Relaxed structures: I4/mcm CuAl2(211) on Pm-3m NiAl(110)

2 cells of CuAl2(211) on 6 of NiAl(110), with [11-3] along [1-10]; the film is strained by −2.6% and −3.2% in the plane and +3.5% along its normal. The learned potential PET-MAD placed the film on the substrate, for up to three pairs of terminations. DFT then relaxed up to 6 Å on each side of the interface, with the rest of the substrate held and the rest of the film rigid, and the same atoms of each slab alone.

The interface (76 Al, 20 Cu and 36 Ni atoms), relaxed in r2SCAN+rVV10:
132
Lattice="0 8.0815 0 -8.5717 -4.0408 0 0 0 35.84" pbc="T T F"
Al -7.144 0.004 6.642
Al -4.286 0.004 6.642
Al -1.429 0.003 6.642
Al -7.144 4.044 6.642
Al -4.286 4.044 6.642
Al -1.429 4.044 6.642
Ni -5.715 -2.018 6.78
Ni -5.715 2.023 6.78
Ni -2.857 2.023 6.78
Ni 0 2.023 6.78
Ni -2.857 6.063 6.78
Ni 0 6.063 6.78
Al -7.144 -2.02 8.702
Al -4.287 -2.02 8.702
Al -7.144 2.02 8.702
Al -4.287 2.02 8.702
Al -1.429 2.02 8.702
Al -1.429 6.061 8.702
Ni -5.715 0 8.757
Ni -2.858 0 8.757
Ni -0.001 0 8.757
Ni -5.715 4.04 8.757
Ni -2.858 4.04 8.757
Ni -0.001 4.04 8.757
Ni -5.714 -2.021 10.725
Al -7.144 0 10.734
Al -4.286 0 10.734
Al -1.429 0 10.734
Ni -5.714 2.02 10.725
Ni -2.857 2.02 10.725
Ni 0 2.02 10.725
Al -7.144 4.041 10.734
Al -4.286 4.041 10.734
Al -1.429 4.041 10.734
Ni -2.857 6.061 10.725
Ni 0 6.061 10.725
Al -7.142 -2.019 12.741
Al -4.298 -2.014 12.732
Al -4.294 2.018 12.748
Al -1.414 2.019 12.745
Ni -2.87 4.045 12.738
Al -1.409 6.066 12.74
Ni -8.557 -0.001 12.751
Ni -5.71 0.004 12.781
Ni -2.864 0.005 12.759
Al -7.142 2.021 12.754
Ni -8.563 4.04 12.777
Ni -5.709 4.041 12.751
Ni -5.717 -2.026 14.745
Ni -2.859 2.003 14.713
Al -1.487 4.047 14.725
Ni -2.874 6.083 14.675
Ni -8.527 -2.006 14.784
Al -7.098 0.008 14.803
Al -4.277 0.007 14.839
Al -1.438 0.002 14.785
Ni -8.548 2.019 14.803
Ni -5.719 2.027 14.778
Al -7.114 4.04 14.778
Al -4.267 4.035 14.795
Ni -0.127 4.055 16.607
Al -4.257 2.037 16.715
Al -1.372 2.014 16.693
Al -4.286 6.042 16.659
Al -1.459 6.074 16.694
Al -7.135 -1.946 16.835
Ni -8.511 4.044 16.766
Ni -5.697 4.019 16.845
Al -7.174 1.946 16.86
Ni -2.805 0.044 17.024
Ni -5.536 0.022 17.067
Ni -2.883 3.991 17.102
Cu -7.421 -0.07 18.628
Cu -3.007 6.067 18.678
Al -7.039 4.071 18.786
Al -1.216 -0.297 18.884
Al -2.635 2.087 18.926
Al -1.231 4.405 18.863
Al -5.53 -1.486 19.114
Al -5.625 1.502 19.112
Al -4.364 4.088 19.152
Al -0.025 2.094 19.599
Cu -3.649 0.028 19.666
Cu -8.066 2.004 19.699
Cu -4.047 2.1 20.899
Cu -8.318 4.057 20.931
Al -3.393 6.075 21.122
Al -7.616 0.053 21.168
Al -2.016 3.535 21.392
Al -6.323 -2.581 21.454
Al -2.087 0.648 21.563
Al -6.384 2.659 21.572
Al -5.065 0.055 21.904
Al -0.83 6.12 21.944
Cu -4.392 4.069 22.139
Cu -0.105 2.049 22.166
Cu -4.699 -1.98 23.318
Cu -0.425 4.084 23.327
Al -4.01 2.044 23.523
Al -8.29 4.067 23.555
Al -2.717 -0.566 23.908
Al -7.003 1.454 23.908
Al -7.067 -1.409 23.999
Al -2.781 4.652 23.999
Al -1.481 2.05 24.342
Al -5.767 4.071 24.342
Cu -5.074 0.026 24.542
Cu -0.788 6.087 24.542
Cu -1.113 0.027 25.75
Cu -5.399 2.048 25.75
Al -4.681 -2.005 25.956
Al -0.395 4.056 25.956
Al -7.7 -2.584 26.32
Al -3.414 3.477 26.32
Al -3.472 0.578 26.438
Al -7.758 2.598 26.438
Al -6.405 0.006 26.725
Al -2.119 6.068 26.725
Cu -1.477 2.067 26.91
Cu -5.763 4.088 26.91
Cu -6.085 -1.962 28.213
Cu -1.799 4.099 28.213
Al -1.272 0.033 28.425
Al -5.558 2.054 28.425
Al -8.487 -1.459 28.812
Al -4.201 4.602 28.812
Al -4.214 -0.406 28.881
Al -8.5 1.614 28.881
Al -2.929 2.08 28.973
Al -7.215 4.101 28.973
Cu -6.649 0.091 29.285
Cu -2.363 6.152 29.285

The strained slab of I4/mcm CuAl2(211) alone (40 Al and 20 Cu atoms), relaxed in r2SCAN+rVV10:
60
Lattice="0 8.0815 0 -8.5717 -4.0408 0 0 0 24" pbc="T T F"
Cu -7.391 0.031 6.631
Cu -3.105 6.092 6.631
Al -2.511 2.072 6.895
Al -6.797 4.093 6.896
Al -5.539 -1.501 7.027
Al -1.253 4.561 7.027
Al -1.257 -0.428 7.107
Al -5.542 1.592 7.107
Al -8.466 -1.944 7.443
Al -4.18 4.117 7.443
Cu -3.664 0.063 7.676
Cu -7.95 2.083 7.676
Cu -3.961 2.075 8.999
Cu -8.246 4.096 8.999
Al -7.621 0.111 9.172
Al -3.335 6.173 9.172
Al -6.25 -2.49 9.456
Al -1.964 3.571 9.456
Al -2.033 0.648 9.619
Al -6.318 2.669 9.619
Al -5.064 0.083 9.965
Al -0.778 6.144 9.965
Cu -0.048 2.091 10.158
Cu -4.334 4.112 10.158
Cu -4.679 -1.954 11.376
Cu -0.393 4.107 11.376
Al -3.979 2.075 11.59
Al -8.265 4.096 11.59
Al -2.678 -0.537 11.961
Al -6.964 1.484 11.961
Al -7.029 -1.379 12.051
Al -2.743 4.682 12.051
Al -1.442 2.08 12.395
Al -5.728 4.1 12.395
Cu -5.035 0.056 12.595
Cu -0.749 6.117 12.595
Cu -1.074 0.057 13.803
Cu -5.36 2.077 13.803
Al -4.642 -1.975 14.008
Al -0.356 4.086 14.008
Al -7.661 -2.554 14.373
Al -3.375 3.507 14.373
Al -3.433 0.608 14.491
Al -7.719 2.628 14.491
Al -6.366 0.036 14.778
Al -2.08 6.097 14.778
Cu -1.438 2.097 14.963
Cu -5.724 4.118 14.963
Cu -6.046 -1.933 16.267
Cu -1.76 4.129 16.267
Al -1.234 0.063 16.478
Al -5.519 2.083 16.478
Al -8.448 -1.43 16.865
Al -4.175 -0.376 16.934
Al -8.461 1.644 16.934
Al -4.162 4.632 16.865
Al -2.89 2.11 17.026
Al -7.176 4.131 17.026
Cu -6.61 0.121 17.338
Cu -2.325 6.182 17.338
